Relaxed structures: C2/m CuAl(001) on I4/mcm Cr5B3(112)

4 cells of CuAl(001) on 2 of Cr5B3(112), with [110] along [11-1]; the film is strained by +2.6% and −4.3% in the plane and +1.3% along its normal. The learned potential PET-MAD placed the film on the substrate, for up to three pairs of terminations. DFT then relaxed up to 6 Å on each side of the interface, with the rest of the substrate held and the rest of the film rigid, and the same atoms of each slab alone.

The interface (60 Al, 48 B, 80 Cr and 60 Cu atoms), relaxed in r2SCAN+rVV10:
248
Lattice="6.2281 0 0 0 15.2858 0 0 0 40.96" pbc="T T F"
Cr 1.648 5.732 6.699
Cr 1.648 13.375 6.699
Cr 5.505 4.448 6.777
B 3.849 5.733 6.784
Cr 5.503 7.016 6.779
Cr 5.505 12.091 6.777
B 3.849 13.376 6.784
Cr 5.503 14.659 6.779
B 4.306 1.051 7.404
B 4.309 2.771 7.403
B 4.306 8.694 7.404
B 4.309 10.414 7.403
B 1.113 0.047 7.561
Cr 2.353 1.911 7.632
B 1.112 3.775 7.562
B 1.113 7.689 7.561
Cr 2.353 9.554 7.632
B 1.112 11.418 7.562
Cr 0.001 1.911 7.714
Cr 0.001 9.554 7.714
Cr 3.136 4.359 8.221
B 4.806 5.731 8.241
Cr 3.136 7.106 8.223
Cr 3.136 12.002 8.221
B 4.806 13.374 8.241
Cr 3.136 14.749 8.223
Cr 0.792 5.732 8.597
Cr 0.792 13.376 8.597
Cr 5.45 0.008 8.963
Cr 5.45 3.815 8.967
Cr 5.45 7.651 8.963
Cr 5.45 11.457 8.967
Cr 3.948 1.912 9.406
Cr 3.948 9.555 9.406
Cr 1.524 0.603 9.657
Cr 1.525 3.218 9.657
Cr 1.524 8.246 9.657
Cr 1.525 10.861 9.657
B 6.057 1.911 9.811
B 6.057 9.554 9.811
Cr 4.658 5.732 10.355
Cr 4.658 13.375 10.355
B 3.5 3.825 10.465
B 0.371 4.826 10.509
B 0.37 6.637 10.509
B 3.501 7.64 10.464
B 3.5 11.468 10.465
B 0.371 12.469 10.509
B 0.37 14.28 10.509
B 3.501 15.283 10.464
Cr 2.323 5.733 10.646
Cr 2.323 13.376 10.646
B 0.923 1.911 11.226
B 0.923 9.554 11.226
Cr 5.458 0.601 11.384
Cr 5.458 3.221 11.384
Cr 5.458 8.243 11.384
Cr 5.458 10.864 11.384
Cr 3.043 1.911 11.601
Cr 3.043 9.554 11.601
Cr 1.539 0 12.01
Cr 1.539 3.821 12.01
Cr 1.539 7.643 12.01
Cr 1.539 11.464 12.01
Cr 0.034 5.732 12.419
Cr 0.034 13.375 12.419
Cr 3.847 4.422 12.636
Cr 3.847 7.042 12.636
Cr 3.847 12.065 12.636
Cr 3.847 14.685 12.636
B 2.157 5.732 12.807
B 2.157 13.375 12.807
Cr 0.765 1.912 13.38
Cr 0.768 9.553 13.379
B 2.706 1.01 13.526
B 2.711 2.81 13.525
B 5.825 3.831 13.52
B 5.826 7.636 13.517
B 2.716 8.65 13.521
B 2.71 10.453 13.516
B 5.819 11.468 13.513
B 5.818 15.284 13.523
Cr 4.645 1.91 13.669
Cr 4.647 9.548 13.669
B 3.271 5.731 14.218
B 3.255 13.372 14.211
Cr 1.58 4.412 14.392
Cr 1.577 7.052 14.379
Cr 1.56 12.055 14.386
Cr 1.56 14.694 14.391
Cr 5.407 5.739 14.65
Cr 5.386 13.379 14.637
Cr 3.852 -0.001 15.046
Cr 3.892 3.824 15.034
Cr 3.885 7.632 15.047
Cr 3.86 11.453 15.041
Cr 2.361 9.558 15.44
Cr 2.347 1.907 15.468
Cr 6.195 3.221 15.646
Cr 6.199 8.223 15.648
Cr 6.178 10.86 15.636
Cr 6.181 0.6 15.656
B 4.498 1.907 15.821
B 4.496 9.527 15.836
Cr 3.104 5.718 16.299
Cr 3.042 13.379 16.271
B 1.946 3.814 16.54
B 1.969 7.633 16.514
B 1.924 11.477 16.542
B 5 12.48 16.529
B 5.002 14.278 16.55
B 1.911 0.008 16.567
B 5.058 4.853 16.575
B 5.057 6.633 16.611
Cr 0.775 5.721 16.656
Cr 0.694 13.38 16.702
B 5.592 9.504 17.241
B 5.603 1.93 17.254
Cr 3.964 0.623 17.417
Cr 4.003 3.229 17.354
Cr 3.924 8.199 17.397
Cr 3.97 10.841 17.38
Cr 1.437 9.582 17.611
Cr 1.396 1.934 17.706
Cr 0.252 7.61 17.927
Cr 0.002 11.467 17.911
Cr 6.167 0.035 18.011
Cr 0.054 3.86 18.003
Cu 4.404 13.328 18.391
Cu 4.505 5.83 18.516
Cu 2.291 12.057 18.631
Cu 2.192 14.593 18.617
Al 2.439 4.46 18.689
Cu 5.398 9.493 19.236
Al 5.396 2.037 19.425
Cu 0.624 5.749 19.423
Cu 3.019 2.101 19.524
Al 3.103 9.257 19.631
Al 0.22 13.402 19.64
Al 4.122 15.137 19.944
Al 2.748 6.707 20.126
Al 1.048 10.648 20.201
Al 4.543 11.575 20.164
Al 1.147 0.672 20.492
Cu 1.071 3.373 20.461
Al 5.062 4.491 20.496
Al 5.52 7.481 20.458
Al 2.393 13.16 20.86
Cu 1.727 8.519 21.645
Cu 3.049 4.622 21.735
Cu 4.992 0.9 21.817
Cu 0.983 6.056 21.821
Cu 5.608 9.768 21.762
Cu 2.736 2.189 21.891
Cu 0.226 12.249 21.874
Cu 4.444 13.65 21.892
Al 2.836 0.024 23
Cu 5.215 5.34 23.032
Al 3.126 6.775 23.013
Al 1.616 10.553 23.05
Cu 0.692 1.492 23.076
Al 4.758 2.978 23.108
Al 1.128 3.884 23.113
Al 4.279 11.493 23.121
Al 0.186 14.427 23.109
Al 5.829 7.712 23.176
Cu 3.703 9.139 23.18
Cu 2.224 12.935 23.246
Cu 4.862 0.808 24.396
Cu 2.597 2.183 24.447
Cu 3.305 4.629 24.396
Cu 1.04 6.005 24.447
Cu 1.748 8.45 24.396
Cu 5.711 9.826 24.447
Cu 0.191 12.272 24.396
Cu 4.154 13.648 24.447
Al 0.681 1.538 25.739
Al 5.352 5.36 25.739
Al 3.795 9.181 25.739
Al 2.238 13.003 25.739
Al 4.297 2.79 25.945
Al 2.74 6.611 25.945
Al 1.183 10.433 25.945
Al 5.854 14.254 25.945
Al 3.247 0.218 26.146
Al 1.689 4.04 26.146
Al 0.133 7.861 26.146
Al 4.804 11.682 26.146
Cu 6.002 3.394 27.439
Cu 4.444 7.216 27.439
Cu 2.887 11.037 27.439
Cu 1.33 14.859 27.439
Cu 5.294 0.949 27.49
Cu 3.737 4.771 27.49
Cu 2.18 8.592 27.49
Cu 0.623 12.414 27.49
Cu 3.297 0.252 28.784
Al 1.197 1.692 28.766
Al 3.834 2.636 28.803
Cu 1.74 4.073 28.784
Al 5.868 5.513 28.766
Al 2.277 6.457 28.803
Cu 0.183 7.895 28.784
Al 4.311 9.335 28.766
Al 0.72 10.279 28.803
Cu 4.854 11.716 28.784
Al 2.754 13.156 28.766
Al 5.391 14.1 28.803
Cu 5.275 0.953 30.086
Cu 5.97 3.378 30.08
Cu 3.718 4.775 30.086
Cu 4.413 7.199 30.08
Cu 2.161 8.596 30.086
Cu 2.856 11.021 30.08
Cu 0.604 12.418 30.086
Cu 1.299 14.842 30.08
Al 3.35 0.294 31.356
Al 1.793 4.116 31.356
Al 0.236 7.937 31.356
Al 4.907 11.759 31.356
Al 0.757 1.556 31.588
Al 5.429 5.378 31.588
Al 3.872 9.199 31.588
Al 2.315 13.021 31.588
Al 4.361 2.817 31.827
Al 2.804 6.638 31.827
Al 1.247 10.46 31.827
Al 5.918 14.281 31.827
Cu 2.431 2.15 33.156
Cu 0.227 3.566 33.174
Cu 0.874 5.971 33.156
Cu 4.898 7.387 33.174
Cu 5.545 9.793 33.156
Cu 3.341 11.209 33.174
Cu 3.988 13.614 33.156
Cu 1.784 15.03 33.174
Al 3.954 0.496 34.235
Al 2.397 4.317 34.235
Al 0.84 8.139 34.235
Al 5.511 11.96 34.235
Al 0.29 1.428 34.362
Cu 4.444 2.874 34.363
Al 4.962 5.25 34.362
Cu 2.887 6.696 34.363
Al 3.404 9.071 34.362
Cu 1.33 10.517 34.363
Al 1.847 12.893 34.362
Cu 6.001 14.338 34.363

The strained slab of C2/m CuAl(001) alone (60 Al and 60 Cu atoms), relaxed in r2SCAN+rVV10:
120
Lattice="6.2281 0 0 0 15.2858 0 0 0 28.8" pbc="T T F"
Al 3.179 4.652 6.617
Cu 4.612 6.964 6.71
Cu 3.837 13.538 6.684
Cu 1.534 14.748 6.711
Cu 0.785 5.764 6.806
Cu 5.637 9.934 6.805
Cu 0.188 12.283 6.829
Cu 2.506 2.374 6.92
Al 3.399 0.348 7.831
Al 0.239 7.936 7.829
Al 1.506 10.454 7.913
Al 5.776 14.301 7.937
Al 4.688 2.82 7.972
Al 2.662 6.695 8.042
Al 4.355 11.577 8.025
Al 0.762 1.334 8.292
Cu 1.032 3.815 8.258
Al 3.867 8.969 8.251
Al 5.212 5.386 8.422
Al 2.07 13.067 8.351
Cu 3.191 4.614 9.495
Cu 4.918 0.809 9.603
Cu 2.696 2.207 9.592
Cu 1.782 8.481 9.586
Cu 5.775 9.852 9.6
Cu 0.104 12.259 9.568
Cu 4.142 13.651 9.638
Cu 1.012 6.033 9.66
Al 2.716 0.073 10.84
Cu 0.638 1.489 10.919
Al 4.737 2.96 10.904
Al 1.159 3.869 10.896
Al 3.175 6.746 10.887
Al 5.822 7.715 10.855
Cu 3.745 9.124 10.91
Al 1.628 10.601 10.885
Al 4.268 11.507 10.941
Cu 2.149 12.979 10.935
Al 0.077 14.397 10.877
Cu 5.253 5.339 10.965
Cu 4.842 0.807 12.187
Cu 2.577 2.183 12.238
Cu 3.285 4.628 12.187
Cu 1.02 6.004 12.238
Cu 1.728 8.45 12.187
Cu 5.691 9.826 12.238
Cu 0.171 12.271 12.187
Cu 4.134 13.647 12.238
Al 0.661 1.538 13.53
Al 5.332 5.359 13.53
Al 3.775 9.181 13.53
Al 2.218 13.002 13.53
Al 4.277 2.789 13.736
Al 2.72 6.611 13.736
Al 1.163 10.432 13.736
Al 5.834 14.253 13.736
Al 3.227 0.217 13.937
Al 1.67 4.039 13.937
Al 0.113 7.86 13.937
Al 4.784 11.682 13.937
Cu 5.982 3.393 15.231
Cu 4.425 7.215 15.231
Cu 2.867 11.036 15.231
Cu 1.31 14.858 15.231
Cu 5.274 0.949 15.281
Cu 3.717 4.77 15.281
Cu 2.16 8.592 15.281
Cu 0.603 12.413 15.281
Cu 3.277 0.251 16.575
Al 1.177 1.691 16.557
Al 3.814 2.635 16.594
Cu 1.72 4.073 16.575
Al 5.848 5.512 16.557
Al 2.257 6.456 16.594
Cu 0.163 7.894 16.575
Al 4.291 9.334 16.557
Al 0.7 10.278 16.594
Cu 4.834 11.716 16.575
Al 2.734 13.155 16.557
Al 5.371 14.099 16.594
Cu 5.255 0.952 17.877
Cu 5.95 3.377 17.871
Cu 3.698 4.774 17.877
Cu 4.393 7.199 17.871
Cu 2.141 8.595 17.877
Cu 2.836 11.02 17.871
Cu 0.584 12.417 17.877
Cu 1.279 14.841 17.871
Al 3.33 0.294 19.147
Al 1.773 4.115 19.147
Al 0.216 7.937 19.147
Al 4.887 11.758 19.147
Al 0.738 1.555 19.379
Al 5.409 5.377 19.379
Al 3.852 9.198 19.379
Al 2.295 13.02 19.379
Al 4.341 2.816 19.618
Al 2.784 6.637 19.618
Al 1.227 10.459 19.618
Al 5.898 14.28 19.618
Cu 2.411 2.149 20.947
Cu 0.854 5.97 20.947
Cu 5.525 9.792 20.947
Cu 3.968 13.613 20.947
Cu 0.207 3.565 20.965
Cu 4.878 7.386 20.965
Cu 3.321 11.208 20.965
Cu 1.764 15.029 20.965
Al 3.934 0.495 22.026
Al 2.377 4.316 22.026
Al 0.82 8.138 22.026
Al 5.491 11.959 22.026
Al 0.271 1.427 22.153
Cu 4.425 2.873 22.154
Al 4.942 5.249 22.153
Cu 2.867 6.695 22.154
Al 3.385 9.07 22.153
Cu 1.31 10.516 22.154
Al 1.828 12.892 22.153
Cu 5.981 14.338 22.154

The interface (60 Al, 48 B, 80 Cr and 60 Cu atoms), relaxed in r2SCAN+rVV10:
248
Lattice="6.2281 0 0 0 15.2858 0 0 0 40.96" pbc="T T F"
B 4.266 1.076 6.628
B 4.266 2.751 6.628
B 4.266 8.719 6.628
B 4.266 10.394 6.628
Cr 2.36 1.913 6.728
Cr 2.36 9.556 6.728
B 1.188 0.098 6.869
Cr 0.005 1.912 6.918
B 1.188 3.731 6.872
B 1.188 7.741 6.869
Cr 0.005 9.555 6.918
B 1.188 11.374 6.872
B 4.806 5.733 7.346
B 4.806 13.376 7.346
Cr 3.174 4.392 7.477
Cr 3.174 7.074 7.479
Cr 3.174 12.035 7.477
Cr 3.174 14.717 7.479
Cr 0.836 5.734 7.707
Cr 0.836 13.377 7.707
Cr 5.489 3.856 7.961
Cr 5.489 7.611 7.959
Cr 5.489 11.499 7.961
Cr 5.489 15.254 7.959
Cr 3.937 1.911 8.608
Cr 3.937 9.554 8.608
Cr 1.57 0.623 8.865
Cr 1.569 3.197 8.864
Cr 1.57 8.266 8.865
Cr 1.569 10.84 8.864
B 6.052 1.911 8.966
B 6.052 9.554 8.966
Cr 4.668 5.732 9.498
Cr 4.668 13.375 9.498
B 3.522 3.832 9.625
B 0.379 4.83 9.611
B 0.379 6.633 9.611
B 3.522 7.633 9.625
B 3.522 11.475 9.625
B 0.379 12.473 9.611
B 0.379 14.276 9.611
B 3.522 15.276 9.625
Cr 2.344 5.733 9.778
Cr 2.344 13.376 9.778
B 0.915 1.911 10.392
B 0.915 9.554 10.392
Cr 5.463 0.575 10.501
Cr 5.462 3.245 10.502
Cr 5.463 8.218 10.501
Cr 5.462 10.888 10.502
Cr 3.075 1.912 10.754
Cr 3.075 9.555 10.754
Cr 1.541 3.83 11.16
Cr 1.541 7.636 11.162
Cr 1.541 11.473 11.16
Cr 1.541 15.278 11.162
Cr 0.034 5.732 11.552
Cr 0.034 13.375 11.552
Cr 3.847 4.422 11.768
Cr 3.847 7.042 11.768
Cr 3.847 12.065 11.768
Cr 3.847 14.685 11.768
B 2.157 5.732 11.939
B 2.157 13.375 11.939
Cr 0.771 1.911 12.5
Cr 0.771 9.554 12.5
B 5.825 0 12.652
B 2.711 1.009 12.652
B 2.711 2.813 12.652
B 5.825 3.821 12.652
B 5.825 7.643 12.652
B 2.711 8.652 12.652
B 2.711 10.456 12.652
B 5.825 11.464 12.652
Cr 4.649 1.911 12.8
Cr 4.646 9.554 12.829
B 3.276 5.737 13.354
B 3.262 13.369 13.367
Cr 1.577 4.431 13.527
Cr 1.58 7.041 13.54
Cr 1.573 12.062 13.541
Cr 1.57 14.68 13.528
Cr 5.4 5.744 13.767
Cr 5.379 13.369 13.773
Cr 3.9 3.829 14.148
Cr 3.888 15.282 14.148
Cr 3.9 7.639 14.173
Cr 3.89 11.463 14.175
Cr 2.366 1.912 14.542
Cr 2.366 9.55 14.582
Cr 6.17 0.605 14.784
Cr 6.196 3.211 14.797
Cr 6.197 8.238 14.834
Cr 6.186 10.86 14.811
B 4.512 1.917 14.949
B 4.502 9.549 15.01
Cr 3.135 5.73 15.495
Cr 3.091 13.376 15.52
B 1.901 -0.001 15.632
B 1.934 3.823 15.61
B 5.091 4.829 15.691
B 5.087 6.639 15.732
B 1.941 7.643 15.658
B 1.933 11.465 15.686
B 5.036 12.48 15.719
B 5.034 14.267 15.707
Cr 0.766 5.734 15.82
Cr 0.738 13.377 15.807
Cr 3.866 0.589 16.443
B 5.554 1.901 16.548
Cr 3.934 3.243 16.471
Cr 3.903 8.202 16.541
B 5.582 9.541 16.485
Cr 3.895 10.902 16.547
Cr 1.452 1.918 16.645
Cr 1.452 9.548 16.733
Cr 0.065 0 17.136
Cr 0.126 11.475 17.114
Cr 0.116 3.791 17.178
Cr 0.096 7.627 17.329
Cr 2.386 4.515 17.598
Cr 4.721 5.683 17.569
Cr 4.646 13.375 17.622
Cr 2.306 6.932 17.665
Cr 2.252 14.739 17.709
Cr 2.271 12.134 17.78
B 0.596 13.398 17.941
B 0.634 5.668 18.044
Cu 2.824 2.135 18.576
Cu 3.005 9.523 18.552
Cu 5.459 9.746 18.559
Al 4.43 0.294 18.881
Cu 0.29 1.803 18.991
Al 4.62 3.629 19.06
Cu 4.31 7.617 19.06
Cu 6.199 12.152 19.439
Al 3.927 11.495 19.644
Cu 0.33 14.628 19.571
Al 1.039 4.023 19.735
Cu 3.269 5.481 19.757
Cu 3.003 13.779 19.909
Cu 5.996 6.164 19.992
Cu 1.27 10.163 19.961
Al 2.007 7.736 20.085
Al 2.246 0.797 20.407
Cu 4.494 1.826 20.668
Al 5.773 8.566 20.698
Cu 3.396 9.541 21.244
Al 1.651 12.252 21.155
Cu 5.067 13.37 21.323
Cu 2.676 3.293 21.404
Cu 0.426 1.994 21.532
Cu 4.061 7.019 21.531
Cu 5.677 10.883 21.52
Cu 1.696 5.698 21.571
Cu 1.039 14.573 21.812
Al 5.346 0.179 22.747
Al 5.972 6.421 22.828
Al 1.317 10.154 22.828
Al 3.058 14.069 22.765
Al 4.445 2.673 22.934
Al 3.869 11.492 22.877
Al 0.909 3.854 23.015
Al 2.39 7.691 22.999
Al 3.494 5.154 23.151
Al 4.947 8.964 23.243
Al 1.875 1.196 23.282
Al 0.233 12.764 23.348
Cu 3.817 0.64 24.517
Cu 5.374 4.462 24.517
Cu 0.703 8.283 24.517
Cu 2.26 12.104 24.517
Cu 6.081 2.017 24.567
Cu 1.41 5.838 24.567
Cu 2.967 9.66 24.567
Cu 4.524 13.481 24.567
Al 3.951 2.759 25.843
Al 5.508 6.58 25.843
Al 0.837 10.402 25.843
Al 2.394 14.223 25.843
Cu 1.851 1.319 25.861
Al 1.313 3.703 25.88
Cu 3.408 5.141 25.861
Al 2.87 7.524 25.88
Cu 4.965 8.962 25.861
Al 4.427 11.346 25.88
Cu 0.293 12.784 25.861
Al 5.984 15.167 25.88
Cu 3.85 0.625 27.155
Cu 6.115 2.001 27.205
Cu 5.407 4.447 27.155
Cu 1.444 5.822 27.205
Cu 0.736 8.268 27.155
Cu 3.001 9.644 27.205
Cu 2.293 12.089 27.155
Cu 4.558 13.465 27.205
Al 1.803 1.356 28.498
Al 3.36 5.178 28.498
Al 4.917 8.999 28.498
Al 0.246 12.82 28.498
Al 4.415 2.607 28.704
Al 5.972 6.429 28.704
Al 1.301 10.25 28.704
Al 2.858 14.072 28.704
Al 5.465 0.035 28.905
Al 0.794 3.857 28.905
Al 2.351 7.678 28.905
Al 3.908 11.5 28.905
Cu 3.416 0.784 30.204
Cu 2.715 3.214 30.198
Cu 4.973 4.606 30.204
Cu 4.272 7.036 30.198
Cu 0.302 8.427 30.204
Cu 5.83 10.857 30.198
Cu 1.859 12.249 30.204
Cu 1.158 14.679 30.198
Cu 5.403 0.091 31.486
Al 1.273 1.525 31.511
Al 4.87 2.476 31.538
Cu 0.732 3.913 31.486
Al 2.83 5.347 31.511
Al 0.198 6.297 31.538
Cu 2.289 7.734 31.486
Al 4.387 9.168 31.511
Al 1.755 10.118 31.538
Cu 3.846 11.556 31.486
Al 5.944 12.99 31.511
Al 3.312 13.94 31.538
Cu 2.727 3.198 32.831
Cu 4.284 7.019 32.831
Cu 5.841 10.841 32.831
Cu 1.17 14.662 32.831
Cu 3.422 0.799 32.864
Cu 4.979 4.621 32.864
Cu 0.308 8.442 32.864
Cu 1.865 12.264 32.864
Al 5.416 0.084 34.112
Al 0.745 3.906 34.112
Al 2.302 7.727 34.112
Al 3.859 11.549 34.112
Al 1.601 1.384 34.419
Al 4.542 2.612 34.423
Al 3.158 5.206 34.419
Al 6.098 6.434 34.423
Al 4.715 9.027 34.419
Al 1.427 10.255 34.423
Al 0.044 12.849 34.419
Al 2.985 14.077 34.423

The strained slab of C2/m CuAl(001) alone (60 Al and 60 Cu atoms), relaxed in r2SCAN+rVV10:
120
Lattice="6.2281 0 0 0 15.2858 0 0 0 28.8" pbc="T T F"
Cu 0.422 1.843 6.675
Cu 2.479 3.292 6.692
Cu 1.979 5.665 6.674
Cu 4.037 7.114 6.692
Cu 3.537 9.486 6.674
Cu 5.594 10.935 6.692
Cu 5.094 13.308 6.675
Cu 0.922 14.757 6.692
Al 5.084 0.207 7.77
Al 2.467 1.123 7.813
Al 0.412 4.028 7.769
Al 4.024 4.945 7.811
Al 1.97 7.85 7.769
Al 5.581 8.766 7.813
Al 3.527 11.671 7.769
Al 0.91 12.587 7.812
Cu 4.562 2.571 7.938
Cu 6.119 6.393 7.938
Cu 1.448 10.214 7.938
Cu 3.005 14.036 7.938
Cu 0.31 1.899 9.234
Cu 2.586 3.263 9.236
Cu 1.867 5.721 9.233
Cu 4.143 7.083 9.236
Cu 3.424 9.542 9.234
Cu 5.7 10.905 9.236
Cu 4.981 13.364 9.234
Cu 1.028 14.726 9.236
Al 4.481 2.62 10.531
Al 6.038 6.442 10.531
Al 1.367 10.263 10.531
Al 2.924 14.086 10.532
Al 5.526 0.068 10.675
Al 0.854 3.89 10.673
Al 2.412 7.711 10.674
Al 3.968 11.533 10.673
Al 1.962 1.319 10.891
Al 3.519 5.14 10.89
Al 5.076 8.962 10.891
Al 0.406 12.783 10.89
Cu 3.853 0.665 12.193
Cu 6.117 2.042 12.243
Cu 5.41 4.487 12.193
Cu 1.446 5.864 12.243
Cu 0.739 8.308 12.193
Cu 3.003 9.685 12.243
Cu 2.296 12.13 12.193
Cu 4.56 13.506 12.243
Cu 1.886 1.345 13.537
Al 3.986 2.784 13.52
Cu 3.443 5.166 13.537
Al 5.543 6.606 13.52
Cu 5 8.987 13.537
Al 0.872 10.427 13.52
Cu 0.329 12.809 13.537
Al 2.429 14.249 13.52
Al 1.349 3.728 13.557
Al 2.906 7.55 13.557
Al 4.463 11.371 13.557
Al 6.02 15.193 13.557
Cu 3.885 0.65 14.831
Cu 5.442 4.472 14.831
Cu 0.771 8.293 14.831
Cu 2.328 12.115 14.831
Cu 6.15 2.026 14.882
Cu 1.479 5.848 14.882
Cu 3.036 9.669 14.882
Cu 4.593 13.491 14.882
Al 1.839 1.381 16.175
Al 3.396 5.203 16.175
Al 4.953 9.024 16.175
Al 0.282 12.846 16.175
Al 4.451 2.633 16.38
Al 6.008 6.454 16.38
Al 1.337 10.275 16.38
Al 2.894 14.097 16.38
Al 5.501 0.061 16.581
Al 0.83 3.882 16.581
Al 2.387 7.704 16.581
Al 3.944 11.525 16.581
Cu 3.451 0.81 17.881
Cu 2.751 3.24 17.874
Cu 5.009 4.631 17.881
Cu 4.308 7.061 17.874
Cu 0.337 8.452 17.881
Cu 5.865 10.883 17.874
Cu 1.894 12.274 17.881
Cu 1.194 14.704 17.874
Cu 5.438 0.116 19.162
Al 1.309 1.551 19.188
Al 4.905 2.501 19.214
Cu 0.767 3.938 19.162
Al 2.866 5.372 19.188
Al 0.234 6.322 19.214
Cu 2.324 7.759 19.162
Al 4.423 9.194 19.188
Al 1.791 10.144 19.214
Cu 3.881 11.581 19.162
Al 5.98 13.015 19.188
Al 3.348 13.965 19.214
Cu 3.458 0.824 20.541
Cu 2.762 3.223 20.507
Cu 5.015 4.646 20.541
Cu 4.319 7.045 20.507
Cu 0.344 8.467 20.541
Cu 5.877 10.866 20.507
Cu 1.901 12.289 20.541
Cu 1.205 14.688 20.507
Al 5.452 0.11 21.788
Al 0.781 3.931 21.788
Al 2.338 7.752 21.788
Al 3.895 11.574 21.788
Al 1.637 1.41 22.096
Al 4.577 2.638 22.1
Al 3.194 5.231 22.096
Al 6.134 6.459 22.1
Al 4.751 9.053 22.096
Al 1.463 10.28 22.1
Al 0.08 12.874 22.096
Al 3.02 14.102 22.1
